Relaxed point defects in HoBeSi (P-6m2)

Each is one defect in a periodic cell, named by the atoms that it adds and removes. Nearby atoms may have rearranged, and its site needn't be the most stable one. Unless it was free, the lattice is the bulk crystal's, which may come from another functional.

One Ho vacancy (Be16Ho15Si16), relaxed in r2SCAN:
47
Lattice="7.7181 6.6841 0 -7.7181 6.6841 0 0 -6.6841 7.994" pbc="T T T"
Ho -1.952 3.338 0
Ho 1.952 3.338 0
Ho -3.859 6.701 0
Ho 0 6.68 0
Ho 3.859 6.701 0
Ho -1.913 10.022 0
Ho 1.913 10.022 0
Si -1.937 1.119 2.021
Si 1.937 1.119 2.021
Be -3.86 2.228 1.986
Be 0 2.222 2.042
Be 3.86 2.228 1.986
Si 0 4.444 1.982
Si -3.871 4.465 1.984
Si 3.871 4.465 1.984
Be -1.93 5.569 1.992
Be 1.93 5.569 1.992
Si -1.926 7.796 1.994
Si 1.926 7.796 1.994
Be 0 8.915 2.018
Si 0 11.133 2.015
Be -5.792 5.574 2.067
Be 5.792 5.574 2.067
Ho -3.859 0.015 3.997
Ho 0 -0.006 3.976
Ho 3.859 0.015 3.997
Ho -5.786 3.337 4.003
Ho -1.932 3.337 3.991
Ho 1.932 3.337 3.991
Ho 5.786 3.337 4.003
Ho 0 6.678 4.018
Be -1.926 5.574 5.927
Be 1.926 5.574 5.927
Be 0 -4.462 5.952
Si 0 -2.241 6.012
Be -1.93 -1.115 6.002
Be 1.93 -1.115 6.002
Si -5.781 1.119 5.973
Si -1.926 1.112 6
Si 1.926 1.112 6
Si 5.781 1.119 5.973
Be -3.859 2.228 6.008
Be 0 2.231 5.976
Be 3.859 2.228 6.008
Si 0 4.449 5.979
Si -3.847 4.465 6.01
Si 3.847 4.465 6.01

One Be vacancy (Be15Ho16Si16), relaxed in r2SCAN:
47
Lattice="7.7181 6.6841 0 -7.7181 6.6841 0 0 -6.6841 7.994" pbc="T T T"
Ho 0 0 0.033
Ho -1.926 3.337 0.035
Ho 1.926 3.337 0.035
Ho -3.862 6.689 0.008
Ho 0 6.689 0.006
Ho 3.862 6.689 0.008
Si -1.958 1.09 1.999
Si 1.958 1.09 1.999
Be -3.86 2.222 1.999
Be 3.86 2.222 1.999
Si -3.856 4.447 1.999
Si 3.856 4.447 1.999
Si 0 4.505 1.999
Be -5.777 5.562 1.999
Be -1.927 5.59 1.999
Be 1.927 5.59 1.999
Be 5.777 5.562 1.999
Si -1.931 7.814 1.999
Si 1.931 7.814 1.999
Be 0 8.912 1.999
Si 0 11.135 1.999
Ho -3.856 0.005 3.989
Ho 0 0 3.964
Ho 3.856 0.005 3.989
Ho -5.788 3.34 3.998
Ho -1.926 3.337 3.962
Ho 1.926 3.337 3.962
Ho 5.788 3.34 3.998
Ho 0 6.689 3.991
Be 0 -4.456 5.986
Si 0 -2.235 6
Be -1.928 -1.115 5.999
Be 1.928 -1.115 5.999
Si -5.795 1.116 6
Si -1.923 1.116 5.991
Si 1.923 1.116 5.991
Si 5.795 1.116 6
Be -3.859 2.232 5.996
Be 0 2.228 6.005
Be 3.859 2.232 5.996
Si 0 4.449 5.991
Si -3.859 4.456 5.996
Si 3.859 4.456 5.996
Be -1.928 5.569 5.992
Be 1.928 5.569 5.992
Ho -1.93 3.34 7.993
Ho 1.93 3.34 7.993

One Si vacancy (Be16Ho16Si15), relaxed in r2SCAN:
47
Lattice="7.7181 6.6841 0 -7.7181 6.6841 0 0 -6.6841 7.994" pbc="T T T"
Si -1.929 1.102 1.999
Be -3.857 2.236 1.999
Be -0.053 2.255 1.999
Be 3.912 2.255 1.999
Si -3.848 4.464 1.999
Si 0.02 4.452 1.999
Si 3.839 4.452 1.999
Be -5.789 5.491 1.999
Be -1.913 5.558 1.999
Be 1.93 5.584 1.999
Be 5.772 5.558 1.999
Si -1.93 7.786 1.999
Si 1.93 7.806 1.999
Be -0.002 8.92 1.999
Si -0.011 11.148 1.999
Ho -3.867 0.002 4.006
Ho -0.024 -0.009 3.998
Ho -5.789 3.341 4.006
Ho -1.923 3.332 4.007
Ho 5.782 3.332 4.007
Ho 1.93 3.364 4.005
Ho -3.835 6.676 3.998
Ho 0.008 6.687 4.006
Be 0.001 -4.459 6.018
Si -0.002 -2.228 5.993
Be -1.93 -1.12 5.996
Be 1.93 -1.112 5.965
Si -5.789 1.113 6.023
Si -1.93 1.104 5.996
Si 1.93 1.113 5.968
Si 5.789 1.104 5.996
Be -3.861 2.225 6.018
Be 0.001 2.225 5.973
Be 3.858 2.225 5.973
Si -3.857 4.456 5.993
Si -0.002 4.456 5.998
Si 3.861 4.456 5.998
Be -1.93 5.564 5.996
Be 1.93 5.572 6.026
Ho -1.923 -3.352 7.984
Ho 1.93 -3.32 7.986
Ho -3.835 -0.009 7.993
Ho 0.008 0.002 7.985
Ho 3.851 0.002 7.985
Ho 7.694 -0.009 7.993
Ho -1.936 3.332 7.984
Ho 1.93 3.341 7.985
